Relaxed structures: amorphous Hf75Al13Si12 oxynitride with 16% N

A learned potential made each cell by melting and quenching, and DFT then relaxed it at 0 K.

A cell of the glass, with its volume free (Al4Hf27N10O53Si4), relaxed in r2SCAN+rVV10:
98
Lattice="10.6364 0 0 0 10.6364 0 0 0 10.6364" pbc="T T T"
O 7.899 5.449 0.045
Hf 8.711 3.458 0.078
Hf 1.884 3.763 0.202
O 3.886 3.022 0.257
N 10.581 2.442 0.432
O 5.512 8.755 0.368
O 2.662 7.716 0.731
O 2.37 10.274 0.66
Hf 6.563 6.774 0.807
Hf 9.47 0.491 1.028
O 10.577 7.717 0.996
O 0.543 4.93 1.14
O 5.789 4.813 1.266
O 4.61 0.698 1.624
O 2.981 5.203 1.556
Hf 3.81 9.339 1.593
O 7.914 10.013 1.587
O 6.989 2.455 1.665
Al 3.808 2.234 1.832
Hf 1.371 6.523 1.949
O 2.107 2.567 1.962
O 9.077 4.015 2.036
O 10.63 9.816 2.233
O 5.22 7.087 2.326
O 7.977 7.251 2.279
Hf 6.49 0.464 2.442
Si 6.281 3.692 2.404
Hf 0.196 2.949 2.508
Al 9.533 8.344 2.481
O 9.653 1.389 2.832
N 4.752 3.314 3.072
Hf 4.229 5.552 3.144
N 5.393 9.511 3.343
O 7.016 4.705 3.447
O 10.442 7.002 3.392
O 2.801 9.565 3.42
Hf 9.177 5.361 3.518
O 2.603 6.689 3.703
O 0.601 4.549 3.859
Hf 6.624 7.857 3.905
Hf 0.06 0.044 4.125
O 6.981 1.064 4.211
N 8.92 9.216 4.199
O 0.929 2.13 4.369
Si 4.098 10.02 4.382
O 4.113 0.97 4.676
Al 4.38 2.684 4.778
N 5.377 6.351 4.848
O 8.874 3.991 4.96
O 8.226 6.544 4.958
Si 1.352 3.611 5.059
O 0.737 9.117 5.318
N 2.992 3.694 5.408
Hf 2.219 7.75 5.375
O 9.579 0.971 5.491
Hf 7.784 10.444 5.5
Hf 6.936 4.911 5.576
O 5.782 3.196 5.787
N 6.629 8.747 5.797
N 3.776 9.149 5.845
Hf 9.62 7.933 5.856
O 0.675 6.725 6.218
Hf 9.435 2.718 6.493
Hf 5.259 7.521 6.564
N 0.644 3.833 6.653
O 2.382 1.185 7.063
O 7.722 1.274 7.119
O 3.211 6.886 7.08
O 9.078 9.44 7.076
O 7.868 3.945 7.22
O 6.378 5.964 7.333
Hf 2.573 3.116 7.493
O 9.251 6.656 7.595
Hf 3.548 10.348 7.554
Hf 6.185 2.505 7.673
O 5.069 0.899 7.874
Hf 0.396 5.649 7.987
O 4.46 3.59 8.142
O 10.051 1.753 8.164
O 4.92 8.543 8.445
Hf 8.76 0.136 8.57
Hf 7.914 5.654 8.645
O 2.513 9.166 8.845
O 2.259 4.936 9.037
O 9.678 4.524 9.106
Hf 3.116 7.148 9.066
O 1.057 7.178 9.166
O 7.016 10.079 9.174
O 1.915 2.364 9.309
O 6.769 3.582 9.422
Al 0.454 1.489 9.542
O 7.151 7.505 9.548
Si 6.151 8.812 9.495
O 4.776 6.264 9.945
N 10.394 10.409 9.887
Hf 4.981 4.31 9.963
O 8.306 1.493 10.233
Hf 1.098 8.972 10.455

A cell of the glass, with its volume free (Al5Hf27N11O55Si5), relaxed in r2SCAN+rVV10:
103
Lattice="10.797 0 0 0 10.797 0 0 0 10.797" pbc="T T T"
O 7.802 4.394 0.267
Si 6.307 5.05 0.3
N 4.602 0.832 0.429
O 7.151 9.682 0.37
O 3.38 6.334 0.512
Hf 9.783 7.641 0.466
N 5.05 3.956 0.638
O 7.134 1.548 0.677
O 1.141 4.091 0.999
O 3.868 8.853 1.016
O 9.94 5.847 1.171
O 6.308 6.409 1.178
O 9.573 2.836 1.258
O 0.813 7.778 1.435
Hf 8.328 10.786 1.496
Hf 0.581 2.086 1.723
Hf 5.482 2.344 1.722
O 2.644 1.778 1.926
Hf 3.364 10.623 1.879
Hf 4.687 7.27 2.046
O 9.146 8.868 1.951
O 10.446 0.306 2.082
Hf 1.311 5.778 2.073
Hf 8.899 4.508 2.265
N 7.209 3.247 2.735
O 2.57 4.584 3.067
O 4.64 0.548 3.241
N 2.916 7.222 3.214
O 1.868 9.94 3.175
O 5.971 8.579 3.295
Hf 10.625 9.429 3.314
O 4.716 3.286 3.432
O 10.672 5.048 3.434
N 7.514 0.514 3.452
O 7.804 5.666 3.456
O 0.91 2.535 3.631
O 5.201 6.104 3.704
Si 7.749 2.139 3.892
Hf 2.886 2.638 3.888
Hf 6.23 4.422 4.221
N 9.313 2.591 4.409
Hf 7.128 7.306 4.497
O 0.583 7.979 4.541
Hf 5.946 10.284 4.478
Hf 3.366 5.682 4.596
O 8.948 7.97 4.72
Hf 2.512 8.566 4.739
O 10.175 10.625 4.807
Hf 0.011 3.972 5.121
O 6.861 2.727 5.22
O 4.114 9.692 5.289
Si 9.756 1.262 5.362
O 2.084 4.068 5.415
O 3.446 1.957 5.732
Al 10.239 7.234 5.677
O 6.74 5.766 5.756
O 4.573 4.583 5.91
N 2.79 6.991 6.014
O 6.591 8.668 5.984
O 0.287 1.864 6.202
N 9.884 5.47 6.236
O 5.799 0.573 6.258
O 1.884 10.399 6.385
O 8.601 1.132 6.515
Hf 3.824 0.274 6.754
Si 1.006 0.717 7.204
Hf 6.703 2.175 7.184
Hf 3.112 3.563 7.217
O 0.225 7.711 7.256
Hf 5.752 5.292 7.536
Si 7.042 8.521 7.616
O 7.437 4.093 7.802
O 1.371 4.545 7.815
Hf 1.994 6.659 7.828
O 2.219 1.632 7.919
O 5.053 3.111 7.853
O 7.183 6.863 7.878
N 8.523 9.24 7.889
Al 8.84 0.195 8.023
Hf 8.909 5.49 8.027
N 10.699 0.089 8.272
O 3.731 5.447 8.276
Al 10.084 8.58 8.464
O 5.908 9.209 8.55
O 4.296 0.456 8.71
O 2.704 8.217 8.821
N 7.472 1.228 8.857
O 9.75 3.901 9.198
O 9.398 7.003 9.339
O 5.737 5.489 9.616
O 2.941 3.498 9.669
Hf 0.903 4.152 9.78
O 1.24 6.186 9.908
Hf 6.065 10.748 9.892
Hf 3.064 1.421 10.011
Al 0.287 0.093 10.098
O 0.075 8.978 10.071
Al 3.997 4.947 10.157
Hf 8.494 2.505 10.277
O 0.95 1.884 10.384
O 9.424 0.636 10.594
Hf 2.247 8.133 10.683
O 2.017 10.465 10.786

A cell of the glass, with its volume free (Al4Hf27N10O53Si4), relaxed in r2SCAN+rVV10:
98
Lattice="10.652 0 0 0 10.652 0 0 0 10.652" pbc="T T T"
O 9.338 10.099 0.085
Hf 5.656 1.213 0.229
Hf 8.761 1.417 0.388
O 2.517 2.24 0.503
Hf 0.575 3.912 0.526
O 0.37 8.34 0.519
Hf 7.357 4.713 0.575
O 2.876 8.917 0.565
O 7.235 2.725 0.659
Hf 2.239 0.224 0.772
O 3.675 6.571 0.907
O 5.851 9.796 0.872
Al 3.673 4.813 1.089
O 9.319 4.432 1.155
O 5.444 4.593 1.281
O 8.295 8.139 1.436
Hf 4.594 8.266 1.453
O 1.954 4.984 1.734
Hf 9.889 9.38 2.055
O 0.838 10.639 2.114
O 8.465 0.621 2.227
O 5.63 1.712 2.313
O 3.448 0.073 2.391
O 0.428 3.44 2.599
O 3.647 3.657 2.671
O 7.462 5.321 2.683
O 5.985 7.562 2.767
Si 1.964 4.043 3.193
Hf 5.876 3.963 3.241
Hf 9.319 4.396 3.23
O 0.602 8.236 3.205
Hf 7.9 7.415 3.334
O 3.63 8.173 3.317
Hf 3.837 1.682 3.628
O 9.593 6.324 3.68
Hf 2.1 9.523 3.699
Hf 7.025 0.917 3.754
O 7.813 3.144 3.91
O 8.759 9.19 3.851
O 1.716 5.295 4.267
N 2.148 2.773 4.382
O 5.078 5.263 4.44
Hf 5.022 7.197 4.509
N 5.429 2.378 4.731
O 5.843 10.248 4.658
O 0.442 10.588 4.652
O 2.916 0.388 4.928
Hf 0.524 6.947 4.9
O 8.549 1.094 5.104
Al 1.375 1.311 5.109
O 10.052 4.185 5.141
O 6.986 7.367 5.213
O 1.91 8.366 5.398
Hf 9.505 9.967 5.772
Hf 8.845 2.848 5.949
O 9.747 7.996 6.113
Hf 1.632 4.098 6.155
O 4.517 7.967 6.246
O 0.372 2.137 6.278
Hf 5.169 2.942 6.615
O 7.029 3.77 6.695
O 3.54 4.027 6.692
N 1.332 6.11 6.672
Hf 5.357 9.846 6.687
N 7.711 9.882 6.831
O 8.811 5.896 7.245
Hf 7.762 7.816 7.158
Hf 2.671 7.912 7.259
O 5.803 1.153 7.367
N 3.379 9.902 7.52
O 10.394 10.494 7.655
O 8.779 1.965 7.773
Al 7.441 5.012 7.852
O 6.231 6.259 7.943
Al 7.495 0.716 7.962
O 0.402 3.952 7.953
Hf 10.638 5.942 8.183
Hf 0.316 1.799 8.356
N 2.548 2.004 8.385
N 6.13 8.746 8.422
Si 2.967 0.343 8.673
N 1.176 7.759 8.719
O 3.806 7.114 8.872
Si 5.415 7.302 8.956
O 8.822 8.069 8.987
Hf 10.518 9.182 9.271
O 7.915 4.641 9.417
O 1.476 10.627 9.478
Si 3.232 2.85 9.724
N 7.272 0.525 9.782
O 4.865 2.735 9.753
O 3.957 0.34 10.013
O 2.89 4.4 10.098
O 0.478 5.661 10.167
N 10.456 2.222 10.283
Hf 7.37 9.049 10.324
O 6.053 7.244 10.509
Hf 1.902 7.164 10.578

A cell of the glass, with its volume free (Al6Hf26N10O54Si4), relaxed in r2SCAN+rVV10:
100
Lattice="10.5784 0 0 0 10.5784 0 0 0 10.5784" pbc="T T T"
O 3.326 7.137 0.048
Hf 1.436 7.912 0.176
Hf 8.859 9.44 0.434
O 1.127 5.66 0.522
Hf 6.101 6.639 0.553
O 0.148 10.287 0.581
Hf 9.278 6.06 0.747
O 4.846 2.817 0.819
O 3.151 9.696 0.95
Al 3.055 5.599 1.013
O 2.334 1.599 1.198
O 7.819 7.709 1.155
Si 8.067 3.638 1.258
O 9.611 4.089 1.4
O 7.399 5.107 1.383
O 6.045 0.63 1.717
Hf 0.855 3.303 1.66
O 4.791 5.607 1.793
O 5.52 8.279 1.798
Si 3.637 2.428 1.861
O 0.947 8.363 2.079
N 2.84 3.887 2.24
O 7.771 2.465 2.29
Hf 4.557 9.951 2.425
Hf 1.389 10.318 2.411
O 9.676 6.591 2.543
O 8.371 9.919 2.465
O 0.103 1.74 2.552
O 2.458 6.399 2.65
Al 6.214 1.948 3.08
Al 0.718 6.83 3.136
Hf 7.213 8.318 3.132
N 4.279 1.603 3.179
Si 2.453 4.989 3.51
Al 5.318 5.254 3.477
N 2.903 9.769 3.641
N 0.812 4.751 3.743
Hf 9.207 1.131 3.843
O 5.801 3.602 3.891
O 6.59 6.39 3.911
O 0.011 10.219 3.89
N 5.71 9.402 4.377
N 7.208 1.405 4.549
O 8.516 7.915 4.633
N 3.731 5.078 4.675
O 0.74 7.438 4.758
Hf 3.968 2.705 4.922
O 8.703 4.103 4.963
Hf 10.188 8.869 5.301
O 10.236 1.998 5.391
Hf 8.07 6.04 5.431
Hf 3.793 9.431 5.359
Al 6.861 10.429 5.437
O 2.041 2.874 5.481
Hf 0.162 4.134 5.593
O 8.641 10.254 5.818
O 3.595 0.834 5.915
Hf 7.224 2.972 5.971
O 3.053 7.538 5.964
Si 3.307 5.913 6.161
O 1.427 9.957 6.178
O 5.274 2.574 6.373
O 6.835 4.88 6.603
O 9.789 5.801 6.573
Hf 1.318 1.375 6.661
O 1.973 5.206 6.791
O 7.655 7.214 7.095
O 6.474 0.072 7.152
O 4.434 5.893 7.302
O 10.259 8.582 7.324
O 8.206 2.214 7.548
Hf 1.774 8.435 7.501
O 0.474 3.372 7.606
O 3.853 9.335 7.62
Hf 4.687 0.994 7.776
Hf 8.569 10.511 7.905
Hf 6.212 6.166 8.135
N 10.43 0.89 8.345
O 2.608 1.413 8.321
Hf 9.328 6.998 8.339
O 1.14 6.851 8.656
N 5.418 2.441 8.921
Hf 9.53 2.844 8.942
Hf 1.361 4.862 8.853
O 8.42 8.891 9.021
O 9.909 4.971 9.266
N 1.937 9.312 9.305
O 5.629 7.72 9.41
O 7.826 6.283 9.589
O 5.175 0 9.669
Hf 4.072 8.955 9.678
Hf 1.326 0.733 9.77
Al 4.63 3.734 9.823
O 5.606 5.149 9.784
O 8.101 0.503 9.988
O 3.023 4.426 9.988
O 0.579 2.737 10.254
O 7.894 3.057 10.328
Hf 6.349 1.457 10.44
O 10.017 7.719 10.365

A cell of the glass, with its volume free (Al4Hf27N10O53Si4), relaxed in r2SCAN+rVV10:
98
Lattice="10.5395 0 0 0 10.5395 0 0 0 10.5395" pbc="T T T"
O 6.43 1.99 0.13
Si 5.755 9.775 0.135
O 8.921 5.488 0.209
Hf 2.968 0.344 0.647
O 2.538 7.757 0.677
Hf 9.217 9.628 0.7
Hf 7.568 3.756 0.864
N 7.876 7.851 1.127
O 0.162 8.219 1.135
Hf 3.713 6.237 1.436
Hf 0.428 3.681 1.455
O 10.414 0.426 1.597
Si 5.75 1.532 1.591
O 4.143 1.903 1.611
N 5.624 10.337 1.718
N 2.251 4.773 1.881
Al 8.904 6.48 1.945
O 9.166 2.912 1.967
Al 1.611 8.398 2.179
O 1.653 2.23 2.277
O 10.428 5.613 2.343
O 7.637 5.24 2.387
O 2.399 9.984 2.372
N 6.599 2.64 2.543
O 4.802 4.784 2.454
O 8.145 10.344 2.531
O 4.992 7.559 2.56
Hf 6.833 8.756 2.624
Hf 3.376 3.373 2.893
O 2.492 7.212 3.229
Hf 0.852 0.57 3.275
Hf 8.23 1.685 3.504
O 8.751 7.59 3.472
O 0.352 9.139 3.733
Hf 6.436 4.587 3.81
Hf 1.229 5.609 3.872
O 10.082 1.687 4.389
Hf 4.316 7.7 4.508
Si 9.767 8.228 4.543
O 6.212 8.568 4.517
N 2.307 3.969 4.578
O 10.337 4.351 4.621
O 4.88 3.341 4.682
O 6.778 0.639 4.874
O 5.196 5.881 4.943
O 1.951 1.203 5.041
N 7.676 3.204 4.977
O 0.296 7.122 5.205
O 7.762 5.757 5.285
N 3.064 9.293 5.509
Al 8.878 4.454 5.579
O 2.835 6.408 5.714
O 8.957 9.001 5.726
Hf 0.746 2.884 5.786
Hf 6.147 2.214 5.895
Hf 3.698 4.575 5.949
Si 2.942 0.373 6.039
O 4.197 1.453 6.238
Hf 6.702 9.549 6.216
O 5.169 7.85 6.527
Hf 1.845 7.995 6.459
Hf 6.548 6.313 6.779
O 9.858 4.072 7.004
O 0.201 1.63 7.226
O 5.421 4.619 7.206
O 7.931 0.299 7.29
O 2.284 3.844 7.311
O 5.284 10.138 7.502
O 2.505 0.472 7.637
O 7.385 8.208 7.725
O 0.521 8.754 7.726
O 6.193 2.074 7.894
Hf 9.166 9.313 7.919
O 8.083 5.764 8.164
O 2.768 7.826 8.306
Hf 4.271 1.368 8.416
Hf 4.634 8.432 8.467
O 5.603 6.592 8.634
Hf 9.692 4.696 8.934
Hf 0.789 1.177 9.008
Hf 7.731 1.346 9.068
O 4.288 3.34 9.077
Al 5.168 4.886 9.118
O 0.914 5.862 9.172
Hf 2.366 4.104 9.344
N 9.535 0.263 9.425
O 9.386 8.066 9.533
O 8.421 3.169 9.556
Hf 1.066 7.9 9.729
O 2.621 1.858 9.842
Hf 7.423 6.911 9.843
N 4.405 10.324 9.813
N 0.531 3.282 9.98
O 1.549 9.984 10.038
O 3.687 5.522 10.055
O 7.243 10.121 10.077
O 5.619 8.171 10.345
O 6.385 5.084 10.398

A cell of the glass, with its volume free (Al5Hf27N11O55Si5), relaxed in r2SCAN+rVV10:
103
Lattice="10.8105 0 0 0 10.8105 0 0 0 10.8105" pbc="T T T"
O 9.801 9.189 0.029
O 3.547 3.185 0.071
Hf 0.993 9.986 0.198
O 2.275 0.787 0.396
O -0.001 4.021 0.379
N 2.865 6.457 0.683
Hf 4.299 0.752 0.775
Hf 0.687 2.135 0.83
N 5.381 5.339 0.804
Si 1.267 6.957 1.014
Hf 8.002 9.037 1.008
O 8.245 0.213 1.121
O 4.695 9.678 1.144
N 8.354 4.576 1.162
Hf 4.681 7.671 1.183
O 5.918 1.681 1.296
Hf 3.556 4.61 1.393
O 6.631 7.616 1.738
O 1.225 8.489 1.694
Hf 7.816 2.156 1.817
O 0.581 0.168 2.018
O 0.609 6.02 2.128
O 1.951 3.101 2.191
Hf 6.94 5.56 2.237
N 9.965 2.467 2.302
Hf 10.061 4.586 2.371
O 3.708 1.14 2.838
O 4.062 7.172 2.964
O 6.992 3.52 3.184
O 8.801 6.186 3.195
O 8.312 9.106 3.187
O 3.982 3.78 3.318
Si 2.925 2.486 3.36
Hf 1.029 9.659 3.415
O 8.4 0.946 3.654
N 2.94 9.565 3.866
O 6.016 5.692 4.122
Si 3.485 8.015 4.195
Hf 10.22 1.922 4.276
Si 7.914 10.331 4.26
O 10.448 3.969 4.426
O 1.99 2.16 4.646
Hf 5.657 3.74 4.642
Hf 9.059 7.501 4.614
O 0.155 8.326 4.731
Hf 4.461 10.809 4.654
O 0.325 0.172 4.799
O 2.47 6.994 4.894
O 4.766 1.992 5.082
N 6.474 10.459 5.125
O 4.717 8.354 5.248
O 8.777 9.571 5.531
O 7.507 6.911 5.703
Hf 5.501 6.644 5.887
O 4.374 4.966 5.973
O 10.047 6.289 6.011
O 9.196 1.366 6.075
Al 10.657 4.484 6.136
Hf 1.14 7.257 6.296
Al 2.19 1.651 6.387
O 6.637 3.145 6.369
N 3.619 0.273 6.481
O 8.972 4.121 6.726
Hf 10.486 10.358 6.68
O 0.552 2.931 6.778
O 1.442 5.308 6.76
Hf 7.34 10.112 7.041
Al 8.254 2.5 7.097
Al 3.06 4.607 7.124
Hf 5.114 1.942 7.233
N 3.203 2.82 7.378
Hf 8.137 5.826 7.431
O 2.726 8.013 7.512
N 1.087 0.645 7.615
O 0.067 8.521 7.561
O 8.117 8.118 7.849
O 7.106 1.158 7.905
N 6.079 6.353 7.888
O 5.577 9.429 7.853
Hf 3.59 9.936 8.139
Si 0.396 2.109 8.219
O 9.125 10.404 8.157
O 9.581 2.37 8.594
O 3.483 5.381 8.698
O 5.152 3.142 8.88
O 9.595 5.872 8.859
O 7.429 4.517 8.954
Hf 6.507 8.047 9.131
O 4.087 0.835 9.246
Al 3.217 2.542 9.251
Hf 9.799 7.847 9.264
O 1.366 2.648 9.434
Hf 5.482 4.959 9.441
Hf 2.669 7.155 9.428
O 2.528 9.286 9.809
Hf 8.587 0.602 9.891
O 4.692 7.602 9.904
O 7.14 9.837 10.048
Hf 9.058 4.167 10.136
N 0.739 7.245 10.218
O 10.577 0.736 10.369
O 8.009 7.437 10.38
O 8.121 2.393 10.602
